Relaxed structures from a DFT study of these cases:
- a 2-atom Au cluster on TiN(111), with a full layer of O in the places of the next N
- a single Au adatom on TiN(111), with a full layer of O in the places of the next N
- a 3-atom Au cluster on TiN(111), with a full layer of O in the places of the next N
- a 4-atom Au cluster on TiN(111), with a full layer of O in the places of the next N
- a 5-atom Au cluster on TiN(111), with a full layer of O in the places of the next N
- a 6-atom Au cluster on TiN(111), with a full layer of O in the places of the next N

They can include metastable forms and reference structures, such as a clean host or a free molecule. Learned potentials proposed many of the starting structures, and made any amorphous part.

A slab (Au6N36O24Ti48), relaxed in RPBE with the first 48 atoms held:
114
Lattice="10.3475 0 0 -5.1737 8.9612 0 0 0 27.7" pbc="T T F"
O 1.725 0 2
O 6.898 0 2
O -0.862 1.494 2
O 4.311 1.494 2
O 1.725 2.987 2
O 6.898 2.987 2
O -0.862 4.481 2
O 4.311 4.481 2
O -3.449 5.974 2
O 1.725 5.974 2
O -0.862 7.468 2
O 4.311 7.468 2
Ti 3.449 0 2.95
Ti 8.623 0 2.95
Ti 0.862 1.494 2.95
Ti 6.036 1.494 2.95
Ti -1.725 2.987 2.95
Ti 3.449 2.987 2.95
Ti 0.862 4.481 2.95
Ti 6.036 4.481 2.95
Ti -1.725 5.974 2.95
Ti 3.449 5.974 2.95
Ti -4.312 7.468 2.95
Ti 0.862 7.468 2.95
N 0 0 4.17
N 5.174 0 4.17
N 2.587 1.494 4.17
N 7.761 1.494 4.17
N 0 2.987 4.17
N 5.174 2.987 4.17
N -2.587 4.481 4.17
N 2.587 4.481 4.17
N 0 5.974 4.17
N 5.174 5.974 4.17
N -2.587 7.468 4.17
N 2.587 7.468 4.17
Ti 1.725 0 5.389
Ti 6.898 0 5.389
Ti -0.862 1.494 5.389
Ti 4.311 1.494 5.389
Ti 1.725 2.987 5.389
Ti 6.898 2.987 5.389
Ti -0.862 4.481 5.389
Ti 4.311 4.481 5.389
Ti -3.449 5.974 5.389
Ti 1.725 5.974 5.389
Ti -0.862 7.468 5.389
Ti 4.311 7.468 5.389
N 3.45 0.001 6.639
N 0.863 1.493 6.638
N 6.036 1.494 6.638
N -1.724 2.986 6.638
N 3.449 2.988 6.638
N 0.861 4.48 6.638
N 6.036 4.481 6.639
N -1.724 5.974 6.639
N 3.448 5.974 6.638
N -4.311 7.468 6.639
N 0.861 7.468 6.639
N 3.449 8.96 6.638
Ti -0.001 0 7.869
Ti 5.174 0.001 7.869
Ti 2.587 1.494 7.869
Ti 7.761 1.492 7.868
Ti 0 2.985 7.869
Ti 5.173 2.986 7.868
Ti -2.585 4.478 7.863
Ti 2.585 4.481 7.868
Ti 0 5.974 7.869
Ti 5.171 5.974 7.862
Ti -2.586 7.469 7.862
Ti 2.585 7.467 7.869
N 6.898 0.001 9.13
N -0.862 1.495 9.13
N 4.312 1.494 9.13
N 1.725 2.988 9.129
N 6.899 2.989 9.129
N -0.864 4.482 9.13
N 4.313 4.482 9.129
N -3.449 5.975 9.126
N 1.725 5.975 9.13
N -0.864 7.467 9.13
N 4.313 7.467 9.129
N -3.449 8.959 9.129
Ti 3.453 0.006 10.385
Ti 8.62 0.005 10.384
Ti 0.862 1.501 10.386
Ti 6.037 1.491 10.386
Ti -1.722 2.985 10.386
Ti 3.446 2.987 10.386
Ti 0.867 4.482 10.385
Ti 6.034 4.477 10.397
Ti -1.718 5.975 10.4
Ti 3.445 5.976 10.386
Ti -4.313 7.473 10.4
Ti 0.868 7.471 10.387
O 2.587 1.493 11.35
O 5.176 2.992 11.348
O -2.59 4.485 11.344
O 5.179 5.974 11.344
O -2.589 7.465 11.344
O -5.17 8.958 11.347
O 5.172 0.001 11.352
O 7.761 1.495 11.352
O -0.001 2.988 11.351
O 2.589 4.482 11.354
O -0.004 5.976 11.351
O 2.588 7.468 11.352
Au 8.155 2.756 15.774
Au 5.842 4.046 15.806
Au 3.63 5.503 15.797
Au -2.038 5.393 15.936
Au 5.903 6.854 15.954
Au -2.077 8.039 16.041

A slab (Au6N36O24Ti48), relaxed in PBEsol with the first 48 atoms held:
114
Lattice="10.3475 0 0 -5.1737 8.9612 0 0 0 27.7" pbc="T T F"
O 1.725 0 2
O 6.898 0 2
O -0.862 1.494 2
O 4.311 1.494 2
O 1.725 2.987 2
O 6.898 2.987 2
O -0.862 4.481 2
O 4.311 4.481 2
O -3.449 5.974 2
O 1.725 5.974 2
O -0.862 7.468 2
O 4.311 7.468 2
Ti 3.449 0 2.95
Ti 8.623 0 2.95
Ti 0.862 1.494 2.95
Ti 6.036 1.494 2.95
Ti -1.725 2.987 2.95
Ti 3.449 2.987 2.95
Ti 0.862 4.481 2.95
Ti 6.036 4.481 2.95
Ti -1.725 5.974 2.95
Ti 3.449 5.974 2.95
Ti -4.312 7.468 2.95
Ti 0.862 7.468 2.95
N 0 0 4.17
N 5.174 0 4.17
N 2.587 1.494 4.17
N 7.761 1.494 4.17
N 0 2.987 4.17
N 5.174 2.987 4.17
N -2.587 4.481 4.17
N 2.587 4.481 4.17
N 0 5.974 4.17
N 5.174 5.974 4.17
N -2.587 7.468 4.17
N 2.587 7.468 4.17
Ti 1.725 0 5.389
Ti 6.898 0 5.389
Ti -0.862 1.494 5.389
Ti 4.311 1.494 5.389
Ti 1.725 2.987 5.389
Ti 6.898 2.987 5.389
Ti -0.862 4.481 5.389
Ti 4.311 4.481 5.389
Ti -3.449 5.974 5.389
Ti 1.725 5.974 5.389
Ti -0.862 7.468 5.389
Ti 4.311 7.468 5.389
N 3.451 0.002 6.592
N 0.863 1.493 6.592
N 6.037 1.494 6.592
N -1.724 2.985 6.593
N 3.449 2.988 6.592
N 0.862 4.479 6.592
N 6.036 4.48 6.594
N -1.724 5.974 6.593
N 3.446 5.974 6.593
N -4.312 7.468 6.593
N 0.862 7.468 6.592
N 3.448 8.96 6.592
Ti 5.175 0 7.793
Ti 10.345 0.002 7.792
Ti 2.586 1.494 7.792
Ti 7.76 1.492 7.794
Ti 0 2.985 7.794
Ti 5.173 2.984 7.792
Ti -2.585 4.477 7.783
Ti 2.585 4.48 7.794
Ti 0.002 5.973 7.792
Ti 5.169 5.974 7.783
Ti -2.586 7.47 7.78
Ti 2.585 7.467 7.794
N 6.898 0 9.024
N -0.863 1.495 9.025
N 4.311 1.493 9.023
N 1.725 2.987 9.024
N 6.899 2.988 9.023
N -0.863 4.481 9.022
N 4.312 4.481 9.022
N -3.449 5.976 9.013
N 1.726 5.974 9.024
N -0.863 7.467 9.021
N 4.313 7.468 9.022
N -3.45 8.96 9.021
Ti 3.455 0.009 10.246
Ti 8.62 0.004 10.247
Ti 6.036 1.489 10.25
Ti 3.445 2.985 10.249
Ti 0.867 4.481 10.248
Ti 0.87 7.471 10.249
Ti 0.863 1.501 10.251
Ti -1.72 2.983 10.251
Ti 6.031 4.474 10.258
Ti -1.713 5.979 10.26
Ti 3.442 5.976 10.25
Ti -4.313 7.479 10.261
O 2.587 1.491 11.189
O 7.759 1.49 11.197
O 0.001 2.986 11.192
O 5.174 2.988 11.186
O -2.592 4.494 11.155
O 2.586 4.479 11.195
O -0.002 5.975 11.185
O 5.185 5.977 11.157
O -2.589 7.465 11.165
O 2.586 7.468 11.192
O -5.172 8.959 11.186
O -0.002 8.96 11.19
Au 8.217 3.014 13.876
Au 5.955 4.269 14.016
Au 3.789 5.685 13.957
Au -1.996 5.583 14.153
Au 6.005 7 14.181
Au -2.037 8.167 14.229

A slab (Au6N36O24Ti48), relaxed in RPBE with the first 48 atoms held:
114
Lattice="10.3475 0 0 -5.1737 8.9612 0 0 0 27.7" pbc="T T F"
O 1.725 0 2
O 6.898 0 2
O -0.862 1.494 2
O 4.311 1.494 2
O 1.725 2.987 2
O 6.898 2.987 2
O -0.862 4.481 2
O 4.311 4.481 2
O -3.449 5.974 2
O 1.725 5.974 2
O -0.862 7.468 2
O 4.311 7.468 2
Ti 3.449 0 2.95
Ti 8.623 0 2.95
Ti 0.862 1.494 2.95
Ti 6.036 1.494 2.95
Ti -1.725 2.987 2.95
Ti 3.449 2.987 2.95
Ti 0.862 4.481 2.95
Ti 6.036 4.481 2.95
Ti -1.725 5.974 2.95
Ti 3.449 5.974 2.95
Ti -4.312 7.468 2.95
Ti 0.862 7.468 2.95
N 0 0 4.17
N 5.174 0 4.17
N 2.587 1.494 4.17
N 7.761 1.494 4.17
N 0 2.987 4.17
N 5.174 2.987 4.17
N -2.587 4.481 4.17
N 2.587 4.481 4.17
N 0 5.974 4.17
N 5.174 5.974 4.17
N -2.587 7.468 4.17
N 2.587 7.468 4.17
Ti 1.725 0 5.389
Ti 6.898 0 5.389
Ti -0.862 1.494 5.389
Ti 4.311 1.494 5.389
Ti 1.725 2.987 5.389
Ti 6.898 2.987 5.389
Ti -0.862 4.481 5.389
Ti 4.311 4.481 5.389
Ti -3.449 5.974 5.389
Ti 1.725 5.974 5.389
Ti -0.862 7.468 5.389
Ti 4.311 7.468 5.389
N 3.449 0 6.638
N 8.622 -0.001 6.638
N 0.862 1.494 6.638
N 6.036 1.493 6.638
N -1.725 2.987 6.638
N 3.448 2.987 6.638
N 0.862 4.481 6.638
N 6.036 4.48 6.639
N -1.724 5.974 6.638
N 3.448 5.974 6.639
N -4.311 7.468 6.639
N 0.861 7.467 6.638
Ti 0 0.001 7.864
Ti 2.587 1.493 7.868
Ti 7.761 1.493 7.867
Ti 0 2.988 7.868
Ti 5.173 2.986 7.864
Ti -2.587 4.48 7.867
Ti 2.585 4.48 7.869
Ti -0.001 5.974 7.871
Ti 5.173 5.974 7.861
Ti -2.587 7.468 7.868
Ti 2.585 7.467 7.868
Ti -0.001 8.96 7.867
N 6.899 0 9.129
N 4.311 1.494 9.129
N 9.484 1.493 9.129
N 1.725 2.987 9.13
N 6.897 2.988 9.126
N -0.863 4.481 9.13
N 4.311 4.481 9.129
N 1.726 5.974 9.13
N 6.896 5.974 9.128
N -0.863 7.467 9.131
N 4.312 7.467 9.129
N -3.45 8.96 9.128
Ti 8.621 0.003 10.394
Ti 0.862 1.497 10.382
Ti 6.035 1.491 10.382
Ti -1.72 2.99 10.386
Ti 3.447 2.984 10.395
Ti 0.86 4.482 10.383
Ti 6.036 4.479 10.39
Ti -1.719 5.974 10.389
Ti 3.445 5.974 10.394
Ti -4.311 7.468 10.392
Ti 0.859 7.467 10.383
Ti -1.721 8.958 10.386
O 2.588 1.494 11.35
O 7.762 1.494 11.346
O 5.173 2.988 11.349
O 2.591 4.479 11.349
O 7.755 4.481 11.343
O 5.173 5.973 11.348
O -2.593 7.467 11.347
O 2.591 7.468 11.348
O 5.172 8.959 11.348
O 5.174 0.003 11.353
O -0.001 2.983 11.353
O -0.005 5.974 11.355
Au 0.575 3.284 15.45
Au 0.351 5.925 15.411
Au 0.082 8.555 15.584
Au 0.364 4.447 17.817
Au 0.1 7.25 17.888
Au 0.138 5.784 20.094

A slab (Au6N36O24Ti48), relaxed in PBEsol with the first 48 atoms held:
114
Lattice="10.3475 0 0 -5.1737 8.9612 0 0 0 27.7" pbc="T T F"
O 1.725 0 2
O 6.898 0 2
O -0.862 1.494 2
O 4.311 1.494 2
O 1.725 2.987 2
O 6.898 2.987 2
O -0.862 4.481 2
O 4.311 4.481 2
O -3.449 5.974 2
O 1.725 5.974 2
O -0.862 7.468 2
O 4.311 7.468 2
Ti 3.449 0 2.95
Ti 8.623 0 2.95
Ti 0.862 1.494 2.95
Ti 6.036 1.494 2.95
Ti -1.725 2.987 2.95
Ti 3.449 2.987 2.95
Ti 0.862 4.481 2.95
Ti 6.036 4.481 2.95
Ti -1.725 5.974 2.95
Ti 3.449 5.974 2.95
Ti -4.312 7.468 2.95
Ti 0.862 7.468 2.95
N 0 0 4.17
N 5.174 0 4.17
N 2.587 1.494 4.17
N 7.761 1.494 4.17
N 0 2.987 4.17
N 5.174 2.987 4.17
N -2.587 4.481 4.17
N 2.587 4.481 4.17
N 0 5.974 4.17
N 5.174 5.974 4.17
N -2.587 7.468 4.17
N 2.587 7.468 4.17
Ti 1.725 0 5.389
Ti 6.898 0 5.389
Ti -0.862 1.494 5.389
Ti 4.311 1.494 5.389
Ti 1.725 2.987 5.389
Ti 6.898 2.987 5.389
Ti -0.862 4.481 5.389
Ti 4.311 4.481 5.389
Ti -3.449 5.974 5.389
Ti 1.725 5.974 5.389
Ti -0.862 7.468 5.389
Ti 4.311 7.468 5.389
N 3.449 0.002 6.593
N 0.862 1.495 6.594
N 6.036 1.492 6.594
N -1.725 2.986 6.593
N 3.448 2.99 6.594
N 0.861 4.482 6.594
N 6.039 4.48 6.595
N -1.725 5.974 6.593
N 3.447 5.974 6.595
N -4.309 7.468 6.595
N 0.861 7.466 6.594
N 3.448 8.958 6.594
Ti 0 0.002 7.789
Ti 2.586 1.495 7.794
Ti 7.76 1.491 7.794
Ti -0.001 2.988 7.792
Ti 5.174 2.985 7.789
Ti -2.582 4.478 7.798
Ti 2.581 4.482 7.8
Ti -0.002 5.974 7.799
Ti 5.172 5.974 7.783
Ti -2.582 7.47 7.798
Ti 2.581 7.466 7.8
Ti -0.001 8.96 7.792
N 6.901 0.005 9.024
N 4.31 1.497 9.024
N 9.483 1.491 9.024
N 1.727 2.983 9.024
N 6.897 2.991 9.022
N -0.864 4.476 9.025
N 4.312 4.482 9.025
N 1.731 5.974 9.024
N 6.892 5.974 9.021
N -0.864 7.473 9.025
N 4.312 7.467 9.025
N -3.451 8.957 9.022
Ti 3.444 0 10.242
Ti 0.87 1.486 10.235
Ti 6.044 1.503 10.235
Ti 8.618 2.988 10.242
Ti 0.868 4.482 10.21
Ti -1.728 5.975 10.238
Ti 0.868 7.468 10.21
Ti 8.621 0.001 10.269
Ti 3.447 2.988 10.27
Ti 6.039 4.48 10.263
Ti 3.442 5.976 10.267
Ti -4.308 7.47 10.262
O 5.17 0.03 11.241
O 2.59 1.498 11.187
O 7.763 1.489 11.187
O -0.003 2.958 11.242
O 5.171 2.991 11.184
O 2.594 4.478 11.185
O 7.758 4.481 11.181
O -0.01 5.974 11.23
O 5.173 5.974 11.18
O -2.589 7.467 11.181
O 2.594 7.47 11.185
O 5.171 8.957 11.185
Au 0.01 3.38 13.472
Au 0.024 5.976 13.467
Au 0.016 8.572 13.474
Au 0.01 4.573 15.748
Au 0.009 7.377 15.749
Au -0.014 5.974 17.922
